Relaxed structures from a DFT study of SiMe3Cl adsorbed on bare monoclinic ZrO2(-111)

They can include metastable forms and reference structures, such as a clean host or a free molecule. Learned potentials proposed many of the starting structures, and made any amorphous part.

A slab (C3ClH9O72SiZr36), relaxed in r2SCAN+rVV10 with the first 36 atoms held:
122
Lattice="11.9703 0 0 -4.9808 11.1149 0 0 0 30" pbc="T T F"
O 8.003 3.232 5
O 2.352 6.937 5
O -3.298 10.642 5
O 10.682 0.442 5.446
O 5.032 4.147 5.446
O -0.619 7.852 5.446
O 4.436 0.532 5.537
O -1.214 4.237 5.537
O 5.106 7.942 5.537
O 8.232 0.659 5.926
Zr 9.528 2.347 5.899
O 2.582 4.364 5.926
Zr 3.877 6.052 5.899
O -3.069 8.069 5.926
Zr -1.773 9.757 5.899
O 1.8 2.027 6.142
O 8.12 5.732 6.142
O 2.47 9.437 6.142
Zr 3.832 2.599 6.155
Zr -1.819 6.304 6.155
Zr 4.501 10.009 6.155
Zr 6.307 0.128 6.431
Zr 0.589 0.353 6.428
Zr 0.657 3.833 6.431
Zr 6.909 4.058 6.428
Zr 6.976 7.538 6.431
Zr 1.258 7.763 6.428
O 5.876 2.143 6.948
O 0.226 5.848 6.948
O 6.546 9.553 6.948
O -0.562 2.257 7.149
O 5.758 5.962 7.149
O 0.108 9.667 7.149
O 8.593 3.098 7.498
O 2.943 6.803 7.498
O -2.708 10.508 7.498
O 3.775 2.965 8.137
O -1.873 6.667 8.136
O 4.445 10.366 8.138
O 6.696 0.214 8.509
O 1.046 3.925 8.512
O 7.362 7.626 8.51
O 0.241 0.304 8.736
O 6.56 4.009 8.738
O 0.911 7.711 8.741
Zr 5.54 2.069 9.045
Zr 6.21 9.476 9.048
Zr -0.105 5.774 9.055
O 4.248 0.473 9.182
O -1.399 4.175 9.192
O 4.915 7.883 9.201
Zr -0.277 2.292 9.287
Zr 6.042 5.999 9.29
Zr 0.392 9.701 9.288
Zr 8.619 3.61 9.516
Zr 2.964 7.306 9.526
Zr -2.682 11.026 9.513
O 9.741 1.719 9.605
O 4.093 5.429 9.615
O -1.554 9.133 9.621
Zr 8.45 0.128 9.754
Zr 2.794 3.838 9.765
Zr -2.85 7.534 9.756
O 1.779 1.898 10.066
O 8.1 5.598 10.068
O 2.451 9.297 10.074
O 7.297 1.979 10.293
O 1.648 5.687 10.313
O -4.002 9.392 10.292
O 4.556 2.929 10.664
O -1.108 6.622 10.663
O 5.236 10.349 10.669
O -0.25 2.806 11.307
O 6.091 6.545 11.303
O 0.441 10.267 11.297
O 8.918 3.641 11.648
O -2.395 11.07 11.647
O 3.256 7.353 11.685
O 8.119 0.055 11.855
O 2.448 3.762 11.867
O -3.178 7.47 11.864
Zr 1.439 1.853 12.378
Zr 7.693 2.068 12.371
Zr 7.761 5.55 12.371
Zr 2.045 5.778 12.418
Zr 2.109 9.252 12.363
Zr -3.617 9.491 12.364
O 0.86 7.599 12.539
Zr 4.525 3.303 12.639
O 6.558 3.873 12.629
Zr -1.144 7.009 12.648
Zr 5.182 10.718 12.649
O 0.224 0.178 12.656
O 5.785 1.536 12.928
Zr -1.184 3.557 12.9
O 0.109 5.255 12.892
Zr 5.149 7.263 12.906
O 6.437 8.958 12.905
Zr -0.517 10.979 12.89
O 4.008 5.317 13.164
O 9.557 1.668 13.279
O -1.753 9.111 13.256
O 3.316 1.75 13.36
O -2.343 5.445 13.362
O 3.981 9.182 13.363
O 0.339 2.674 13.81
O 6.67 6.369 13.807
O 0.982 10.034 13.812
H -0.431 8.156 14.887
H -0.733 6.397 15.26
Cl 2.485 6.465 15.292
C -0.52 7.391 15.666
H 1.783 9.637 16.047
H -1.366 7.675 16.296
Si 1.078 7.37 16.605
C 1.725 9.06 16.974
H 2.713 9.018 17.436
H 1.051 9.58 17.661
H 0.714 5.236 17.789
C 1.029 6.241 18.076
H 2.008 6.167 18.552
H 0.32 6.62 18.817

A slab (C3ClH9O72SiZr36), relaxed in r2SCAN+rVV10 with the first 36 atoms held:
122
Lattice="11.9703 0 0 -4.9808 11.1149 0 0 0 30" pbc="T T F"
O 8.003 3.232 5
O 2.352 6.937 5
O -3.298 10.642 5
O 10.682 0.442 5.446
O 5.032 4.147 5.446
O -0.619 7.852 5.446
O 4.436 0.532 5.537
O -1.214 4.237 5.537
O 5.106 7.942 5.537
O 8.232 0.659 5.926
Zr 9.528 2.347 5.899
O 2.582 4.364 5.926
Zr 3.877 6.052 5.899
O -3.069 8.069 5.926
Zr -1.773 9.757 5.899
O 1.8 2.027 6.142
O 8.12 5.732 6.142
O 2.47 9.437 6.142
Zr 3.832 2.599 6.155
Zr -1.819 6.304 6.155
Zr 4.501 10.009 6.155
Zr 6.307 0.128 6.431
Zr 0.589 0.353 6.428
Zr 0.657 3.833 6.431
Zr 6.909 4.058 6.428
Zr 6.976 7.538 6.431
Zr 1.258 7.763 6.428
O 5.876 2.143 6.948
O 0.226 5.848 6.948
O 6.546 9.553 6.948
O -0.562 2.257 7.149
O 5.758 5.962 7.149
O 0.108 9.667 7.149
O 8.593 3.098 7.498
O 2.943 6.803 7.498
O -2.708 10.508 7.498
O 3.774 2.948 8.139
O -1.877 6.664 8.141
O 4.442 10.359 8.135
O 6.69 0.215 8.508
O 1.042 3.917 8.511
O 7.364 7.624 8.513
O 0.241 0.3 8.736
O 6.563 4.007 8.738
O 0.911 7.712 8.736
Zr 5.539 2.064 9.05
Zr -0.114 5.775 9.049
Zr 6.218 9.476 9.053
O 4.248 0.471 9.214
O -1.398 4.178 9.208
O 4.926 7.88 9.223
Zr -0.279 2.288 9.288
Zr 6.044 5.991 9.29
Zr 0.393 9.699 9.287
Zr 8.617 3.61 9.517
Zr 2.969 7.308 9.514
Zr -2.689 11.007 9.525
O 9.735 1.727 9.593
O 4.083 5.421 9.589
O -1.556 9.13 9.608
Zr 8.449 0.129 9.75
Zr 2.797 3.828 9.756
Zr -2.855 7.541 9.773
O 1.776 1.884 10.074
O 8.104 5.601 10.076
O 2.454 9.297 10.067
O 7.294 1.977 10.297
O 1.645 5.682 10.296
O -4 9.388 10.308
O 5.231 10.38 10.646
O 4.57 2.947 10.671
O -1.087 6.647 10.672
O -0.263 2.779 11.315
O 6.045 6.435 11.315
O 0.437 10.224 11.302
O 8.896 3.64 11.655
O 3.254 7.341 11.657
O -2.414 11.048 11.678
O 8.12 0.048 11.856
O 2.457 3.748 11.852
O -3.19 7.46 11.884
Zr 1.425 1.832 12.377
Zr 7.686 2.064 12.378
Zr 7.748 5.539 12.385
Zr 2.032 5.76 12.375
Zr 2.114 9.243 12.37
Zr -3.611 9.472 12.434
Zr 5.175 10.694 12.631
O 0.211 0.153 12.691
Zr 4.509 3.3 12.653
O 6.546 3.865 12.699
Zr -1.131 6.993 12.656
O 0.902 7.568 12.667
O 6.379 8.919 12.723
O 5.763 1.534 12.897
Zr -1.194 3.539 12.912
O 0.11 5.23 12.888
Zr 5.126 7.25 12.894
Zr -0.505 10.961 12.893
O -1.656 9.067 13.201
O 9.546 1.671 13.28
O 3.89 5.351 13.282
O 3.307 1.756 13.357
O -2.345 5.438 13.371
O 3.974 9.16 13.378
O 0.336 2.659 13.813
O 6.654 6.388 13.81
O 1.023 10.063 13.805
H -0.301 7.98 15.097
Cl -3.932 9.169 15.272
H 3.171 0.311 15.433
H -1.709 6.87 15.367
H -0.235 10.616 15.711
C -1.074 7.652 15.798
C -1.249 10.761 16.098
Si -2.094 9.118 16.343
H -0.572 7.204 16.66
H 3.814 0.18 17.048
C -2.665 8.892 18.096
H -3.205 7.951 18.216
H -3.322 9.705 18.408
H -1.803 8.875 18.768

A slab (C3ClH9O72SiZr36), relaxed in r2SCAN+rVV10 with the first 36 atoms held:
122
Lattice="11.9703 0 0 -4.9808 11.1149 0 0 0 30" pbc="T T F"
O 8.003 3.232 5
O 2.352 6.937 5
O -3.298 10.642 5
O 10.682 0.442 5.446
O 5.032 4.147 5.446
O -0.619 7.852 5.446
O 4.436 0.532 5.537
O -1.214 4.237 5.537
O 5.106 7.942 5.537
O 8.232 0.659 5.926
Zr 9.528 2.347 5.899
O 2.582 4.364 5.926
Zr 3.877 6.052 5.899
O -3.069 8.069 5.926
Zr -1.773 9.757 5.899
O 1.8 2.027 6.142
O 8.12 5.732 6.142
O 2.47 9.437 6.142
Zr 3.832 2.599 6.155
Zr -1.819 6.304 6.155
Zr 4.501 10.009 6.155
Zr 6.307 0.128 6.431
Zr 0.589 0.353 6.428
Zr 0.657 3.833 6.431
Zr 6.909 4.058 6.428
Zr 6.976 7.538 6.431
Zr 1.258 7.763 6.428
O 5.876 2.143 6.948
O 0.226 5.848 6.948
O 6.546 9.553 6.948
O -0.562 2.257 7.149
O 5.758 5.962 7.149
O 0.108 9.667 7.149
O 8.593 3.098 7.498
O 2.943 6.803 7.498
O -2.708 10.508 7.498
O 3.775 2.965 8.138
O -1.873 6.667 8.135
O 4.446 10.367 8.138
O 6.696 0.214 8.509
O 1.046 3.924 8.511
O 7.361 7.627 8.509
O 0.242 0.305 8.736
O 6.56 4.008 8.738
O 0.911 7.712 8.741
Zr 5.539 2.07 9.045
Zr 6.209 9.476 9.048
Zr -0.104 5.773 9.054
O 4.249 0.473 9.184
O -1.399 4.175 9.193
O 4.914 7.884 9.201
Zr -0.277 2.292 9.287
Zr 6.042 5.998 9.286
Zr 0.393 9.702 9.29
Zr 8.619 3.609 9.514
Zr 2.962 7.306 9.528
Zr -2.682 11.027 9.514
O 9.742 1.719 9.606
O 4.093 5.429 9.615
O -1.555 9.135 9.621
Zr 8.449 0.126 9.756
Zr 2.793 3.839 9.767
Zr -2.849 7.536 9.753
O 1.779 1.899 10.07
O 8.101 5.597 10.065
O 2.451 9.298 10.075
O 7.297 1.977 10.294
O 1.646 5.685 10.315
O -4.001 9.393 10.291
O 4.555 2.931 10.665
O -1.106 6.627 10.66
O 5.237 10.35 10.67
O -0.249 2.807 11.308
O 6.095 6.548 11.295
O 0.438 10.263 11.3
O 8.916 3.639 11.645
O -2.396 11.072 11.649
O 3.252 7.35 11.685
O 8.12 0.054 11.859
O 2.45 3.765 11.873
O -3.178 7.471 11.86
Zr 1.44 1.853 12.382
Zr 7.692 2.067 12.372
Zr 7.761 5.55 12.364
Zr 2.044 5.776 12.426
Zr 2.106 9.254 12.371
Zr -3.614 9.491 12.364
O 0.86 7.597 12.546
Zr 4.526 3.304 12.64
O 6.558 3.874 12.629
Zr -1.142 7.016 12.643
O 0.225 0.182 12.662
Zr 5.183 10.716 12.651
O 5.783 1.538 12.925
Zr -1.19 3.559 12.893
O 0.101 5.257 12.895
Zr 5.153 7.264 12.896
O 6.44 8.961 12.901
Zr -0.516 10.975 12.897
O 4.016 5.329 13.164
O 9.557 1.671 13.279
O -1.753 9.107 13.256
O 3.314 1.753 13.364
O -2.349 5.443 13.356
O 3.985 9.174 13.36
O 0.336 2.681 13.816
O 6.675 6.373 13.801
O 0.981 10.036 13.813
H -0.253 8.056 15.023
H -1.317 6.571 15.12
Cl 2.339 6.288 15.297
C -0.685 7.282 15.668
H 0.168 4.021 15.969
H -1.353 7.798 16.363
Si 0.646 6.36 16.574
C 0.22 4.589 16.903
H -0.746 4.514 17.411
H 0.973 4.112 17.534
H 1.514 8.309 17.799
C 1.235 7.289 18.067
H 2.099 6.804 18.523
H 0.439 7.339 18.815

A slab (C3ClH9O72SiZr36), relaxed in r2SCAN+rVV10 with the first 36 atoms held:
122
Lattice="11.9703 0 0 -4.9808 11.1149 0 0 0 30" pbc="T T F"
O 8.003 3.232 5
O 2.352 6.937 5
O -3.298 10.642 5
O 10.682 0.442 5.446
O 5.032 4.147 5.446
O -0.619 7.852 5.446
O 4.436 0.532 5.537
O -1.214 4.237 5.537
O 5.106 7.942 5.537
O 8.232 0.659 5.926
Zr 9.528 2.347 5.899
O 2.582 4.364 5.926
Zr 3.877 6.052 5.899
O -3.069 8.069 5.926
Zr -1.773 9.757 5.899
O 1.8 2.027 6.142
O 8.12 5.732 6.142
O 2.47 9.437 6.142
Zr 3.832 2.599 6.155
Zr -1.819 6.304 6.155
Zr 4.501 10.009 6.155
Zr 6.307 0.128 6.431
Zr 0.589 0.353 6.428
Zr 0.657 3.833 6.431
Zr 6.909 4.058 6.428
Zr 6.976 7.538 6.431
Zr 1.258 7.763 6.428
O 5.876 2.143 6.948
O 0.226 5.848 6.948
O 6.546 9.553 6.948
O -0.562 2.257 7.149
O 5.758 5.962 7.149
O 0.108 9.667 7.149
O 8.593 3.098 7.498
O 2.943 6.803 7.498
O -2.708 10.508 7.498
O 3.773 2.957 8.143
O -1.875 6.656 8.139
O 4.446 10.367 8.137
O 6.689 0.217 8.511
O 1.047 3.919 8.513
O 7.363 7.624 8.509
O 0.243 0.303 8.738
O 6.56 4.008 8.738
O 0.91 7.71 8.738
Zr -0.106 5.769 9.049
Zr 6.21 9.477 9.049
Zr 5.533 2.074 9.06
O 4.25 0.471 9.212
O -1.398 4.177 9.205
O 4.919 7.885 9.198
Zr -0.276 2.292 9.286
Zr 6.042 5.994 9.288
Zr 0.392 9.7 9.287
Zr 8.618 3.607 9.517
Zr 2.966 7.317 9.515
Zr -2.684 11.013 9.517
O 9.742 1.72 9.601
O 4.089 5.431 9.607
O -1.565 9.129 9.596
Zr 8.447 0.127 9.754
Zr 2.812 3.828 9.776
Zr -2.851 7.533 9.757
O 1.778 1.891 10.079
O 8.1 5.594 10.071
O 2.446 9.307 10.062
O 7.3 1.979 10.293
O 1.648 5.68 10.303
O -4.007 9.383 10.297
O 4.561 2.946 10.684
O -1.082 6.65 10.671
O 5.232 10.35 10.67
O -0.258 2.795 11.31
O 6.072 6.519 11.303
O 0.405 10.181 11.313
O 3.237 7.367 11.649
O 8.908 3.638 11.657
O -2.406 11.043 11.652
O 8.109 0.049 11.856
O 2.467 3.755 11.888
O -3.185 7.458 11.859
Zr 1.431 1.83 12.361
Zr 7.678 2.066 12.37
Zr 7.748 5.545 12.377
Zr 2.031 5.782 12.375
Zr 2.098 9.252 12.378
Zr -3.621 9.47 12.377
O 6.542 3.868 12.639
O 0.218 0.166 12.666
Zr 4.506 3.297 12.71
Zr -1.145 6.998 12.654
O 0.888 7.574 12.693
Zr 5.175 10.709 12.651
O 5.748 1.523 12.846
Zr -1.191 3.547 12.903
O 0.101 5.233 12.878
Zr 5.127 7.258 12.898
O 6.428 8.95 12.897
Zr -0.522 10.955 12.906
O 3.906 5.412 13.244
O 9.549 1.659 13.276
O -1.756 9.07 13.283
O 3.286 1.722 13.362
O -2.346 5.453 13.367
O 3.975 9.162 13.365
O 0.338 2.658 13.81
O 6.651 6.368 13.803
O 1.005 10.08 13.811
H 1.655 4.166 14.986
Cl 5.067 3.412 15.531
H 2.311 1.401 15.699
H 2.579 5.556 15.657
C 2.092 4.607 15.888
H 1.264 4.8 16.576
C 2.625 1.687 16.704
Si 3.277 3.42 16.68
H 3.373 0.978 17.062
H 1.753 1.629 17.361
H 4.271 5.003 18.294
C 3.844 4.001 18.35
H 4.599 3.332 18.766
H 3 4.03 19.044

A slab (C3ClH9O72SiZr36), relaxed in r2SCAN+rVV10 with the first 36 atoms held:
122
Lattice="11.9703 0 0 -4.9808 11.1149 0 0 0 30" pbc="T T F"
O 8.003 3.232 5
O 2.352 6.937 5
O -3.298 10.642 5
O 10.682 0.442 5.446
O 5.032 4.147 5.446
O -0.619 7.852 5.446
O 4.436 0.532 5.537
O -1.214 4.237 5.537
O 5.106 7.942 5.537
O 8.232 0.659 5.926
Zr 9.528 2.347 5.899
O 2.582 4.364 5.926
Zr 3.877 6.052 5.899
O -3.069 8.069 5.926
Zr -1.773 9.757 5.899
O 1.8 2.027 6.142
O 8.12 5.732 6.142
O 2.47 9.437 6.142
Zr 3.832 2.599 6.155
Zr -1.819 6.304 6.155
Zr 4.501 10.009 6.155
Zr 6.307 0.128 6.431
Zr 0.589 0.353 6.428
Zr 0.657 3.833 6.431
Zr 6.909 4.058 6.428
Zr 6.976 7.538 6.431
Zr 1.258 7.763 6.428
O 5.876 2.143 6.948
O 0.226 5.848 6.948
O 6.546 9.553 6.948
O -0.562 2.257 7.149
O 5.758 5.962 7.149
O 0.108 9.667 7.149
O 8.593 3.098 7.498
O 2.943 6.803 7.498
O -2.708 10.508 7.498
O 3.773 2.956 8.141
O -1.877 6.654 8.137
O 4.444 10.361 8.139
O 6.691 0.214 8.511
O 1.045 3.919 8.513
O 7.361 7.625 8.509
O 0.242 0.302 8.738
O 6.56 4.007 8.738
O 0.91 7.711 8.737
Zr 6.21 9.476 9.05
Zr 5.537 2.07 9.053
Zr -0.106 5.772 9.05
O 4.252 0.471 9.21
O -1.396 4.177 9.218
O 4.918 7.882 9.206
Zr -0.277 2.288 9.289
Zr 6.041 5.995 9.29
Zr 0.391 9.699 9.288
Zr 8.617 3.604 9.516
Zr 2.966 7.31 9.52
Zr -2.684 11.017 9.518
O 9.736 1.718 9.591
O 4.091 5.426 9.607
O -1.566 9.134 9.593
Zr 8.448 0.124 9.756
Zr 2.801 3.829 9.77
Zr -2.852 7.538 9.753
O 1.782 1.893 10.075
O 8.101 5.594 10.069
O 2.446 9.3 10.069
O 7.297 1.976 10.296
O 1.649 5.682 10.303
O -4.007 9.386 10.299
O 4.562 2.94 10.677
O -1.084 6.669 10.657
O 5.237 10.355 10.672
O -0.27 2.751 11.314
O 6.072 6.516 11.307
O 0.405 10.186 11.316
O 8.905 3.636 11.657
O 3.237 7.351 11.663
O -2.405 11.046 11.655
O 8.107 0.046 11.854
O 2.462 3.752 11.879
O -3.184 7.457 11.857
Zr 1.43 1.83 12.376
Zr 7.681 2.057 12.375
Zr 7.759 5.539 12.365
Zr 2.031 5.772 12.393
Zr 2.098 9.245 12.378
Zr -3.617 9.472 12.381
O 6.544 3.866 12.642
Zr -1.146 6.992 12.643
O 0.223 0.161 12.686
Zr 4.513 3.289 12.671
O 0.89 7.563 12.71
Zr 5.177 10.709 12.655
O 0.076 5.221 12.78
O 5.757 1.528 12.887
Zr -1.193 3.544 12.9
Zr 5.138 7.255 12.909
O 6.43 8.942 12.897
Zr -0.523 10.948 12.914
O 3.936 5.378 13.235
O 9.548 1.651 13.275
O -1.751 9.073 13.277
O 3.301 1.729 13.362
O -2.345 5.452 13.368
O 3.975 9.164 13.355
O 0.346 2.683 13.808
O 6.666 6.35 13.802
O 1.008 10.072 13.81
H 1.716 4.421 14.879
H 5.463 4.268 14.959
H 1.769 6.229 14.966
H 4.154 3.043 15.3
H 3.978 7.571 15.383
C 1.921 5.289 15.515
C 4.749 3.877 15.693
H 5.514 6.864 15.958
C 4.445 6.949 16.159
H 1.148 5.282 16.287
Si 3.635 5.267 16.279
H 5.33 3.47 16.522
H 4.316 7.507 17.088
Cl 3.337 4.889 18.309

A slab (C3ClH9O72SiZr36), relaxed in r2SCAN+rVV10 with the first 36 atoms held:
122
Lattice="11.9703 0 0 -4.9808 11.1149 0 0 0 30" pbc="T T F"
O 8.003 3.232 5
O 2.352 6.937 5
O -3.298 10.642 5
O 10.682 0.442 5.446
O 5.032 4.147 5.446
O -0.619 7.852 5.446
O 4.436 0.532 5.537
O -1.214 4.237 5.537
O 5.106 7.942 5.537
O 8.232 0.659 5.926
Zr 9.528 2.347 5.899
O 2.582 4.364 5.926
Zr 3.877 6.052 5.899
O -3.069 8.069 5.926
Zr -1.773 9.757 5.899
O 1.8 2.027 6.142
O 8.12 5.732 6.142
O 2.47 9.437 6.142
Zr 3.832 2.599 6.155
Zr -1.819 6.304 6.155
Zr 4.501 10.009 6.155
Zr 6.307 0.128 6.431
Zr 0.589 0.353 6.428
Zr 0.657 3.833 6.431
Zr 6.909 4.058 6.428
Zr 6.976 7.538 6.431
Zr 1.258 7.763 6.428
O 5.876 2.143 6.948
O 0.226 5.848 6.948
O 6.546 9.553 6.948
O -0.562 2.257 7.149
O 5.758 5.962 7.149
O 0.108 9.667 7.149
O 8.593 3.098 7.498
O 2.943 6.803 7.498
O -2.708 10.508 7.498
O 3.77 2.957 8.138
O -1.869 6.677 8.134
O 4.441 10.363 8.136
O 6.696 0.209 8.512
O 1.048 3.922 8.512
O 7.363 7.629 8.512
O 0.241 0.306 8.73
O 6.562 4.014 8.743
O 0.912 7.72 8.739
Zr 5.543 2.074 9.037
Zr 6.209 9.475 9.046
Zr -0.097 5.773 9.058
O 4.253 0.466 9.198
O -1.4 4.178 9.172
O 4.917 7.882 9.203
Zr -0.277 2.298 9.283
Zr 6.042 6.011 9.316
Zr 0.387 9.704 9.302
Zr 8.62 3.621 9.517
Zr 2.962 7.286 9.511
Zr -2.687 11.026 9.503
O 9.743 1.725 9.606
O 4.094 5.425 9.599
O -1.55 9.133 9.632
Zr 8.456 0.143 9.745
Zr 2.787 3.847 9.776
Zr -2.851 7.53 9.751
O 1.773 1.893 10.069
O 8.099 5.605 10.074
O 2.453 9.29 10.088
O 7.3 1.984 10.29
O 1.657 5.694 10.305
O -4 9.398 10.292
O 4.555 2.92 10.65
O -1.126 6.598 10.655
O 5.24 10.362 10.654
O -0.253 2.847 11.298
O 6.088 6.546 11.335
O 0.459 10.263 11.342
O 8.929 3.643 11.644
O -2.366 11.061 11.638
O 3.285 7.373 11.662
O 8.113 0.048 11.841
O 2.429 3.768 11.869
O -3.169 7.478 11.866
Zr 2.198 9.177 12.281
Zr 1.426 1.881 12.366
Zr 7.707 2.056 12.37
Zr 7.751 5.554 12.381
O 0.846 7.635 12.391
Zr -3.629 9.476 12.365
Zr 2.086 5.793 12.475
O 0.243 0.186 12.607
Zr 4.555 3.28 12.615
Zr -1.125 7.022 12.627
Zr 5.205 10.746 12.629
O 6.588 3.838 12.655
Zr -0.6 11.004 12.844
O 5.803 1.467 12.947
Zr -1.182 3.596 12.898
O 0.136 5.29 12.918
O 6.453 8.963 12.938
O 4.131 5.239 12.988
Zr 5.121 7.242 12.995
O 3.313 1.733 13.321
O 9.569 1.668 13.264
O -2.33 5.461 13.346
O -1.733 9.127 13.258
O 4.008 9.235 13.309
O 0.332 2.681 13.799
O 6.685 6.367 13.833
O 0.991 9.944 13.91
Cl 2.782 6.922 14.741
H 0.202 7.271 15.146
H -1.586 10.946 15.433
Si 0.636 9.698 15.516
H -1.28 8.136 15.664
H 4.736 0.935 15.797
C -0.201 8.046 15.805
C -0.62 11.034 15.945
H 2.957 9.287 16.244
H 2.525 10.995 16.402
C 2.162 9.972 16.536
H -0.023 7.682 16.82
H -0.865 10.939 17.008
H 1.958 9.826 17.599

A slab (C3ClH9O72SiZr36), relaxed in r2SCAN+rVV10 with the first 36 atoms held:
122
Lattice="11.9703 0 0 -4.9808 11.1149 0 0 0 30" pbc="T T F"
O 8.003 3.232 5
O 2.352 6.937 5
O -3.298 10.642 5
O 10.682 0.442 5.446
O 5.032 4.147 5.446
O -0.619 7.852 5.446
O 4.436 0.532 5.537
O -1.214 4.237 5.537
O 5.106 7.942 5.537
O 8.232 0.659 5.926
Zr 9.528 2.347 5.899
O 2.582 4.364 5.926
Zr 3.877 6.052 5.899
O -3.069 8.069 5.926
Zr -1.773 9.757 5.899
O 1.8 2.027 6.142
O 8.12 5.732 6.142
O 2.47 9.437 6.142
Zr 3.832 2.599 6.155
Zr -1.819 6.304 6.155
Zr 4.501 10.009 6.155
Zr 6.307 0.128 6.431
Zr 0.589 0.353 6.428
Zr 0.657 3.833 6.431
Zr 6.909 4.058 6.428
Zr 6.976 7.538 6.431
Zr 1.258 7.763 6.428
O 5.876 2.143 6.948
O 0.226 5.848 6.948
O 6.546 9.553 6.948
O -0.562 2.257 7.149
O 5.758 5.962 7.149
O 0.108 9.667 7.149
O 8.593 3.098 7.498
O 2.943 6.803 7.498
O -2.708 10.508 7.498
O 3.77 2.965 8.139
O -1.871 6.672 8.128
O 4.449 10.378 8.138
O 6.7 0.219 8.511
O 1.047 3.912 8.514
O 7.362 7.631 8.507
O 0.252 0.316 8.73
O 6.557 4.011 8.738
O 0.91 7.717 8.745
Zr 5.54 2.074 9.043
Zr 6.208 9.479 9.045
Zr -0.091 5.772 9.054
O 4.25 0.469 9.171
O -1.396 4.17 9.187
O 4.916 7.89 9.195
Zr -0.29 2.298 9.289
Zr 6.039 6.015 9.306
Zr 0.406 9.704 9.303
Zr 8.611 3.618 9.504
Zr 2.956 7.31 9.536
Zr -2.67 11.009 9.49
O 9.741 1.73 9.607
O 4.099 5.429 9.607
O -1.543 9.13 9.639
Zr -2.855 7.531 9.74
Zr 8.447 0.129 9.761
Zr 2.799 3.868 9.769
O 1.781 1.889 10.084
O 8.085 5.603 10.065
O 2.47 9.306 10.075
O 7.301 1.99 10.299
O 1.655 5.683 10.296
O -3.996 9.404 10.286
O -1.154 6.57 10.637
O 4.546 2.917 10.66
O 5.261 10.379 10.658
O -0.236 2.807 11.347
O 6.078 6.579 11.321
O 0.479 10.321 11.296
O 8.962 3.647 11.632
O -2.375 11.082 11.633
O 3.29 7.344 11.668
O -3.174 7.486 11.848
O 8.143 0.075 11.866
O 2.436 3.761 11.879
Zr 1.546 1.794 12.253
O 0.81 7.625 12.272
Zr 7.706 2.069 12.377
Zr 7.728 5.594 12.374
Zr 2.128 9.226 12.394
Zr -3.607 9.485 12.363
Zr 2.071 5.803 12.478
Zr 4.552 3.302 12.629
O 6.587 3.875 12.579
Zr -1.125 7.038 12.596
Zr 5.223 10.741 12.63
O 0.272 0.219 12.673
Zr -1.257 3.627 12.846
O 0.116 5.262 12.921
O 6.47 8.979 12.907
Zr -0.474 10.963 12.908
O 5.816 1.545 12.978
Zr 5.097 7.269 12.964
O 4.104 5.258 13.069
O -1.728 9.096 13.244
O 9.598 1.733 13.291
O -2.343 5.457 13.317
O 4.047 9.231 13.3
O 3.31 1.732 13.356
O 6.671 6.389 13.82
O 0.999 10.017 13.808
O 0.417 2.677 13.881
Cl 2.516 7.021 14.705
Si 0.427 2.614 15.539
H 0.986 0.201 15.697
H 9.979 3.243 15.697
H -0.954 4.691 15.728
H 11.205 0.452 15.751
H 2.184 4.338 15.843
H 2.863 2.7 15.867
C 0.196 0.847 16.091
C -1.041 3.652 16.062
C 2.019 3.314 16.191
H 0.217 0.762 17.18
H -1.13 3.681 17.151
H 2.022 3.334 17.284
